Relaxed surfaces of Ti5TaC3 (C2/m)

Miller indices refer to the conventional cell with roughly a = 9.5 Å, b = 7.1 Å, c = 7.8 Å, beta = 115.1°. A slab's termination, or an adsorbate's site, needn't be the most stable one. Unless it was free, the lattice is the bulk crystal's, which may come from another functional.

A (13-1) slab with C2TaTi15 beyond the crystal's formula (C29Ta10Ti60), relaxed in r2SCAN:
99
Lattice="9.4086 0 0 0.0005 11.2944 0 0 0 27.0619" pbc="T T F"
Ti 7.778 1.565 7.736
C 6.302 0.188 7.806
Ti 4.833 1.62 7.807
Ti 3.129 7.427 7.795
Ti 6.272 7.418 7.833
Ti 0.002 7.469 7.783
Ti 6.264 4.051 8.16
Ti 3.218 4.234 8.204
Ti 9.331 4.229 8.224
Ti 1.44 9.939 8.276
Ti 4.828 10.022 8.339
Ta 7.803 9.994 8.349
C 1.572 7.988 8.988
C 4.682 7.976 8.984
C 7.853 7.967 9.034
Ti 1.569 5.963 9.781
Ti 4.729 5.984 9.787
Ta 7.824 5.958 9.805
Ti 3.18 0.585 9.92
Ti 9.341 0.568 9.924
Ti 6.304 0.549 9.982
C 0.006 4.514 10.202
C 6.272 4.519 10.182
C 3.139 4.589 10.179
Ti 3.131 8.561 10.327
Ti 0.017 8.527 10.363
Ti 6.254 8.49 10.372
Ti 1.585 3.147 10.489
Ta 4.689 3.122 10.471
Ti 7.844 3.097 10.463
C 1.556 1.139 11.182
C 4.703 1.139 11.307
C 7.858 1.13 11.296
Ta 4.697 10.427 12.032
Ti 1.578 10.465 12
Ti 7.839 10.431 12.057
Ti 3.148 5.099 12.205
Ti 6.276 5.097 12.211
Ti 9.396 5.096 12.207
C 3.133 9.039 12.407
C 6.285 9.003 12.423
C 9.396 9.065 12.412
Ti 0.016 1.646 12.592
Ti 3.096 1.655 12.596
Ti 6.297 1.652 12.607
Ta 1.576 7.644 12.774
Ti 4.686 7.618 12.773
Ti 7.846 7.623 12.772
C 1.568 5.628 13.531
C 4.713 5.632 13.523
C 7.833 5.624 13.539
Ta 1.561 3.612 14.288
Ti 4.699 3.633 14.29
Ti 7.859 3.638 14.289
Ti 0.041 9.601 14.465
Ti 3.12 9.61 14.47
Ti 6.248 9.604 14.455
C 6.26 2.253 14.639
C 0.004 2.217 14.655
C 3.149 2.191 14.65
Ti 3.149 6.16 14.855
Ti 6.269 6.159 14.851
Ti 9.398 6.157 14.856
Ti 4.706 0.825 15.005
Ta 7.849 0.829 15.03
Ti 1.559 0.791 15.062
C 4.687 10.126 15.766
C 7.843 10.117 15.755
C 1.581 10.117 15.88
Ti 1.552 8.109 16.573
Ta 7.857 8.134 16.591
Ti 4.701 8.159 16.599
Ti 0.006 2.695 16.735
Ti 3.12 2.729 16.699
Ti 6.291 2.766 16.69
C 3.13 6.742 16.86
C 6.273 6.737 16.88
C 9.407 6.667 16.883
Ti 3.205 10.688 17.138
Ti 6.241 10.707 17.08
Ti 9.365 10.671 17.142
Ti 1.568 5.293 17.281
Ta 4.722 5.297 17.257
Ti 7.816 5.272 17.275
C 4.693 3.289 18.028
C 1.565 3.268 18.074
C 7.863 3.28 18.078
Ti 7.717 1.234 18.723
Ta 4.742 1.262 18.713
Ti 1.696 1.317 18.786
Ti 3.214 7.027 18.838
Ti 9.327 7.022 18.858
Ti 6.281 7.205 18.902
Ti 6.273 3.838 19.229
Ti 0.008 3.829 19.267
Ti 3.134 3.787 19.279
Ti 7.712 9.636 19.255
Ti 4.768 9.691 19.326
C 6.244 11.068 19.256

A (13-1) slab with TaTi11 beyond the crystal's formula (C27Ta10Ti56), relaxed in r2SCAN:
93
Lattice="9.4086 0 0 0.0005 11.2944 0 0 0 26.619" pbc="T T F"
Ti 3.136 7.421 7.576
Ti 0.007 7.462 7.567
Ti 6.273 7.497 7.561
Ti 0.01 3.915 8.142
Ti 3.125 3.9 8.145
Ti 6.274 3.878 8.129
Ti 1.462 9.847 8.066
Ti 4.818 9.852 8.102
Ta 7.836 9.858 8.12
C 1.576 7.925 8.801
C 4.699 7.922 8.809
C 7.844 7.925 8.854
Ti 4.708 5.932 9.517
Ta 7.851 5.906 9.52
Ti 1.557 5.93 9.561
Ti 3.106 0.64 9.675
Ti 6.315 0.605 9.668
Ti 9.393 0.603 9.666
C 0.015 4.501 10.02
C 6.27 4.549 9.99
C 3.124 4.593 9.992
Ti 3.134 8.491 10.138
Ti 6.26 8.436 10.188
Ti 0.019 8.463 10.173
Ti 1.584 3.148 10.407
Ta 4.699 3.135 10.353
Ti 7.828 3.12 10.386
C 1.55 1.1 10.98
C 4.705 1.1 10.971
C 7.856 1.101 10.994
Ti 1.582 10.431 11.755
Ta 4.701 10.415 11.763
Ti 7.835 10.417 11.79
Ti 3.159 5.149 11.979
Ti 6.274 5.157 11.975
Ti 9.385 5.15 11.979
C 3.137 9.036 12.197
C 6.284 9.007 12.22
C 9.398 9.062 12.197
Ti 0.004 1.562 12.391
Ti 3.117 1.571 12.4
Ti 6.287 1.579 12.388
Ti 4.69 7.64 12.621
Ta 1.577 7.659 12.614
Ti 7.845 7.651 12.619
C 1.568 5.628 13.31
C 4.718 5.63 13.304
C 7.827 5.626 13.315
Ta 1.56 3.597 14.005
Ti 4.7 3.605 14
Ti 7.855 3.616 13.998
Ti 0.02 9.685 14.219
Ti 3.133 9.694 14.228
Ti 6.258 9.677 14.231
C -0.001 2.22 14.423
C 3.148 2.194 14.422
C 6.262 2.249 14.399
Ti 3.161 6.106 14.64
Ti 6.271 6.099 14.644
Ti 9.386 6.107 14.64
Ti 4.711 0.839 14.829
Ti 1.555 0.825 14.864
Ta 7.844 0.841 14.856
C 1.587 10.156 15.639
C 4.689 10.155 15.625
C 7.84 10.156 15.649
Ti 1.553 8.108 16.212
Ti 4.717 8.136 16.233
Ta 7.847 8.121 16.266
Ti 3.118 2.793 16.447
Ti 6.285 2.82 16.431
Ti 0.003 2.765 16.481
C 0.013 6.663 16.627
C 6.275 6.707 16.629
C 3.122 6.755 16.599
Ti 0.031 10.616 16.944
Ti 3.153 10.653 16.953
Ti 6.23 10.651 16.951
Ti 1.579 5.326 17.058
Ti 7.837 5.324 17.102
Ta 4.694 5.35 17.099
C 1.561 3.331 17.818
C 4.701 3.331 17.765
C 7.847 3.334 17.81
Ta 4.71 1.398 18.499
Ti 7.727 1.404 18.517
Ti 3.127 7.341 18.477
Ti 0.012 7.356 18.474
Ti 6.271 7.378 18.49
Ti 1.674 1.409 18.553
Ti 0.001 3.835 19.043
Ti 3.13 3.794 19.052
Ti 6.272 3.759 19.058

A (13-1) slab with TaTi13 beyond the crystal's formula (C27Ta10Ti58), relaxed in r2SCAN:
95
Lattice="9.4086 0 0 0.0005 11.2944 0 0 0 27.0619" pbc="T T F"
Ti 7.878 1.491 7.828
Ti 0.006 7.442 7.797
Ti 3.134 7.406 7.795
Ti 6.273 7.459 7.796
Ti 6.383 4.049 8.243
Ti 3.134 4.04 8.297
Ti 9.315 4.06 8.262
Ti 1.369 9.911 8.275
Ti 4.895 9.913 8.316
Ta 7.842 9.951 8.433
C 7.844 7.939 9.041
C 1.58 7.965 8.989
C 4.692 7.961 8.998
Ti 4.729 5.952 9.736
Ta 7.847 5.939 9.795
Ti 1.547 5.95 9.782
Ti 3.104 0.617 9.9
Ti 6.356 0.567 9.93
Ti 9.354 0.558 9.942
C 0.007 4.49 10.225
C 6.283 4.527 10.202
C 3.126 4.61 10.188
Ti 3.131 8.559 10.318
Ti 0.015 8.482 10.384
Ti 6.265 8.462 10.394
Ta 4.69 3.139 10.507
Ti 7.837 3.087 10.52
Ti 1.591 3.147 10.556
C 1.567 1.129 11.209
C 4.689 1.128 11.191
C 7.855 1.107 11.308
Ta 4.703 10.437 11.99
Ti 1.575 10.452 11.997
Ti 7.837 10.418 12.067
Ti 3.156 5.116 12.202
Ti 6.27 5.114 12.207
Ti 9.394 5.11 12.208
C 3.138 9.044 12.396
C 6.279 9.008 12.435
C 9.4 9.055 12.419
Ti 0.015 1.601 12.615
Ti 3.117 1.623 12.607
Ti 6.274 1.62 12.6
Ta 1.584 7.648 12.791
Ti 4.685 7.631 12.793
Ti 7.842 7.631 12.803
C 1.568 5.628 13.531
C 4.714 5.638 13.522
C 7.831 5.618 13.539
Ta 1.553 3.608 14.271
Ti 4.703 3.625 14.258
Ti 7.86 3.625 14.269
Ti 3.122 9.655 14.447
Ti 0.02 9.633 14.455
Ti 6.272 9.636 14.462
C 3.146 2.201 14.643
C 6.266 2.248 14.627
C 9.408 2.212 14.666
Ti 3.152 6.146 14.854
Ti 6.275 6.142 14.855
Ti 9.389 6.14 14.86
Ti 4.709 0.837 14.995
Ti 1.562 0.804 15.065
Ta 7.843 0.819 15.072
C 4.69 10.149 15.754
C 1.57 10.127 15.853
C 7.856 10.128 15.871
Ti 1.545 8.109 16.506
Ti 4.708 8.169 16.542
Ta 7.855 8.117 16.555
Ti 0.006 2.697 16.744
Ti 3.122 2.774 16.678
Ti 6.28 2.794 16.668
C 3.13 6.766 16.837
C 0.011 6.646 16.874
C 6.262 6.729 16.86
Ti 3.191 10.698 17.12
Ti 6.19 10.689 17.132
Ti 0.033 10.639 17.162
Ti 1.59 5.306 17.279
Ta 4.699 5.317 17.267
Ti 7.816 5.304 17.326
C 4.701 3.317 18.021
C 1.557 3.291 18.073
C 7.854 3.295 18.064
Ta 4.703 1.305 18.629
Ti 7.651 1.343 18.746
Ti 1.768 1.345 18.787
Ti 0.003 7.216 18.765
Ti 3.231 7.196 18.8
Ti 6.162 7.207 18.819
Ti 4.668 9.765 19.234
Ti 3.131 3.814 19.265
Ti 6.272 3.797 19.266
Ti 0.002 3.85 19.267

A (13-1) slab with C2Ta5Ti25 beyond the crystal's formula (C23Ta12Ti60), relaxed in r2SCAN:
95
Lattice="9.4086 0 0 0.0005 11.2944 0 0 0 27.0619" pbc="T T F"
Ti 4.694 1.685 7.763
Ti 7.935 1.676 7.813
Ti 3.186 7.243 7.838
Ti 6.312 7.468 7.783
Ta 1.51 1.661 7.895
Ti 0.075 7.5 7.858
Ti 6.174 4.013 8.2
Ti 0.14 4.05 8.204
Ti 3.139 3.895 8.356
Ta 7.884 9.961 8.403
Ti 1.473 9.958 8.464
Ti 4.763 9.979 8.476
C 4.725 7.955 8.96
C 7.837 7.962 9.028
Ti 1.518 6.042 9.795
Ti 4.744 5.992 9.794
Ta 7.868 5.953 9.788
Ti -0.001 0.605 9.942
Ti 6.321 0.64 9.883
Ti 3.078 0.686 9.881
C 0.034 4.525 10.193
C 6.303 4.54 10.18
Ti 3.126 8.452 10.317
Ti 6.262 8.483 10.37
Ti 9.393 8.484 10.405
Ti 7.859 3.137 10.522
Ti 1.547 3.101 10.578
Ta 4.72 3.132 10.553
C 4.712 1.145 11.292
C 7.85 1.153 11.312
C 1.548 1.123 11.35
Ti 1.578 10.413 11.958
Ta 4.699 10.417 11.957
Ti 7.835 10.439 12.033
Ti 3.164 5.098 12.175
Ti 6.276 5.126 12.2
Ti 9.399 5.109 12.21
C 3.142 9.025 12.371
C 6.281 9.022 12.417
C 9.39 9.058 12.423
Ti 3.121 1.64 12.603
Ti 6.295 1.629 12.613
Ti 9.397 1.626 12.635
Ta 1.578 7.633 12.763
Ti 4.687 7.616 12.774
Ti 7.839 7.63 12.775
C 1.568 5.628 13.531
C 4.703 5.626 13.511
C 7.842 5.63 13.551
Ta 1.559 3.623 14.299
Ti 4.706 3.626 14.287
Ti 7.858 3.64 14.288
Ti 3.148 9.63 14.427
Ti 6.25 9.627 14.449
Ti 0.015 9.616 14.459
C 3.156 2.198 14.639
C 6.264 2.234 14.645
C 9.403 2.231 14.691
Ti 3.146 6.147 14.852
Ti 6.269 6.13 14.862
Ti 9.382 6.158 14.887
Ti 4.711 0.817 15.029
Ti 1.558 0.842 15.104
Ta 7.846 0.839 15.105
C 1.589 10.133 15.712
C 4.695 10.103 15.75
C 7.833 10.111 15.769
Ti 4.686 8.119 16.54
Ta 7.825 8.124 16.509
Ti 1.59 8.155 16.484
Ti 0.011 2.804 16.745
Ti 3.152 2.772 16.657
Ti 6.284 2.772 16.692
C 3.103 6.731 16.869
C 6.242 6.716 16.882
Ti 3.138 10.651 17.12
Ti 0.059 10.57 17.181
Ti 6.224 10.616 17.179
Ti 1.619 5.214 17.267
Ta 4.678 5.303 17.274
Ti 7.801 5.264 17.268
C 4.708 3.294 18.034
C 7.821 3.301 18.102
Ti 1.664 1.298 18.598
Ti 7.782 1.277 18.586
Ta 4.661 1.295 18.659
Ti 9.407 7.361 18.706
Ti 2.997 7.206 18.858
Ti 6.371 7.243 18.862
Ti 3.062 3.756 19.204
Ti 9.359 4.013 19.224
Ta 1.627 9.595 19.167
Ti 4.61 9.58 19.249
Ti 6.233 3.788 19.279
Ti 7.851 9.571 19.299

A (010) slab with S added as an adsorbate (C18STa6Ti30), relaxed in RPBE with the first 33 atoms held:
55
Lattice="7.8743 0 0 -3.8065 8.6844 0 0 0 24.9634" pbc="T T F"
Ti 3.335 1.417 6.339
Ti 2.034 4.342 6.313
Ti 0.732 7.267 6.339
C 0 0 7.527
Ti 0.704 2.018 7.638
C -1.242 2.903 7.582
C 2.677 2.905 7.609
C 1.391 5.779 7.609
C 5.31 5.781 7.582
Ti 3.363 6.666 7.638
C 3.937 0 7.714
Ta 5.932 0.875 7.692
Ti 4.678 3.76 7.702
Ti -0.61 4.925 7.702
Ta -1.865 7.809 7.692
Ti 3.285 1.473 9.116
Ti 2.034 4.342 9.098
Ti 0.783 7.211 9.116
Ti 0 0 9.78
Ti -1.253 2.874 9.785
Ti 5.32 5.81 9.785
Ti 5.276 0.59 11.232
C -0.622 1.435 11.232
C 3.284 1.424 11.232
Ti 1.309 2.313 11.232
Ta 4 3.487 11.232
C -1.903 4.342 11.232
C 2.034 4.342 11.232
Ta 0.068 5.197 11.232
Ti 2.759 6.371 11.232
C 4.69 7.25 11.232
C 0.783 7.26 11.232
Ti -1.209 8.094 11.232
Ti 0.001 0 12.682
Ti -1.258 2.871 12.68
Ti 5.317 5.809 12.675
Ti 0.785 7.212 13.345
Ti 3.278 1.45 13.351
Ti 2.015 4.353 13.37
Ti 4.69 3.762 14.719
Ti -0.609 4.925 14.733
Ta -1.86 7.805 14.744
C 3.938 0.012 14.776
Ta 5.946 0.868 14.756
C 2.713 2.917 14.78
Ti 3.364 6.683 14.787
C 0.006 0.003 14.932
C -1.245 2.894 14.899
C 1.398 5.782 14.905
C 5.302 5.778 14.88
Ti 0.712 2.02 15.005
Ti 0.745 7.292 16.12
Ti 3.247 1.465 16.176
Ti 2.046 4.243 16.191
S 1.536 2.392 17.569

A (010) slab with S added as an adsorbate (C18STa6Ti30), relaxed in RPBE with the first 33 atoms held:
55
Lattice="7.8743 0 0 -3.8065 8.6844 0 0 0 24.9634" pbc="T T F"
Ti 3.335 1.417 6.339
Ti 2.034 4.342 6.313
Ti 0.732 7.267 6.339
C 0 0 7.527
Ti 0.704 2.018 7.638
C -1.242 2.903 7.582
C 2.677 2.905 7.609
C 1.391 5.779 7.609
C 5.31 5.781 7.582
Ti 3.363 6.666 7.638
C 3.937 0 7.714
Ta 5.932 0.875 7.692
Ti 4.678 3.76 7.702
Ti -0.61 4.925 7.702
Ta -1.865 7.809 7.692
Ti 3.285 1.473 9.116
Ti 2.034 4.342 9.098
Ti 0.783 7.211 9.116
Ti 0 0 9.78
Ti -1.253 2.874 9.785
Ti 5.32 5.81 9.785
Ti 5.276 0.59 11.232
C -0.622 1.435 11.232
C 3.284 1.424 11.232
Ti 1.309 2.313 11.232
Ta 4 3.487 11.232
C -1.903 4.342 11.232
C 2.034 4.342 11.232
Ta 0.068 5.197 11.232
Ti 2.759 6.371 11.232
C 4.69 7.25 11.232
C 0.783 7.26 11.232
Ti -1.209 8.094 11.232
Ti 0.003 0.003 12.683
Ti -1.257 2.869 12.68
Ti 5.319 5.81 12.675
Ti 0.783 7.212 13.347
Ti 3.298 1.446 13.352
Ti 2.022 4.367 13.373
Ti 4.68 3.762 14.72
Ti -0.614 4.927 14.732
C 3.936 0.007 14.799
Ta 5.939 0.873 14.751
Ti 0.698 2.016 14.774
C 2.675 2.898 14.791
Ti 3.36 6.673 14.791
Ta -1.865 7.802 14.752
C -1.245 2.905 14.889
C 1.389 5.782 14.924
C 5.302 5.78 14.875
C -3.802 8.683 14.934
Ti 0.722 7.278 16.131
Ti 3.287 1.516 16.205
Ti 2.081 4.229 16.215
S 2.677 2.868 18.012

A (010) slab with S added as an adsorbate (C18STa6Ti30), relaxed in RPBE with the first 33 atoms held:
55
Lattice="7.8743 0 0 -3.8065 8.6844 0 0 0 24.9634" pbc="T T F"
Ti 3.335 1.417 6.339
Ti 2.034 4.342 6.313
Ti 0.732 7.267 6.339
C 0 0 7.527
Ti 0.704 2.018 7.638
C -1.242 2.903 7.582
C 2.677 2.905 7.609
C 1.391 5.779 7.609
C 5.31 5.781 7.582
Ti 3.363 6.666 7.638
C 3.937 0 7.714
Ta 5.932 0.875 7.692
Ti 4.678 3.76 7.702
Ti -0.61 4.925 7.702
Ta -1.865 7.809 7.692
Ti 3.285 1.473 9.116
Ti 2.034 4.342 9.098
Ti 0.783 7.211 9.116
Ti 0 0 9.78
Ti -1.253 2.874 9.785
Ti 5.32 5.81 9.785
Ti 5.276 0.59 11.232
C -0.622 1.435 11.232
C 3.284 1.424 11.232
Ti 1.309 2.313 11.232
Ta 4 3.487 11.232
C -1.903 4.342 11.232
C 2.034 4.342 11.232
Ta 0.068 5.197 11.232
Ti 2.759 6.371 11.232
C 4.69 7.25 11.232
C 0.783 7.26 11.232
Ti -1.209 8.094 11.232
Ti 7.872 0.001 12.68
Ti 6.615 2.87 12.672
Ti 5.321 5.812 12.671
Ti 3.276 1.482 13.354
Ti 2.043 4.346 13.363
Ti 0.787 7.201 13.353
C 3.967 0.012 14.725
Ta 5.954 0.887 14.737
Ti -0.595 4.927 14.711
Ti 0.711 2.022 14.767
Ti 4.687 3.779 14.753
Ti 3.389 6.664 14.802
C 0.001 0.001 14.944
C -1.24 2.913 14.879
C 2.684 2.908 14.882
C 1.405 5.784 14.887
C 5.334 5.787 14.87
Ta -1.853 7.818 14.869
Ti 2.078 4.358 16.146
Ti 3.343 1.366 16.177
Ti 0.707 7.307 16.175
S -1.131 8.144 17.457
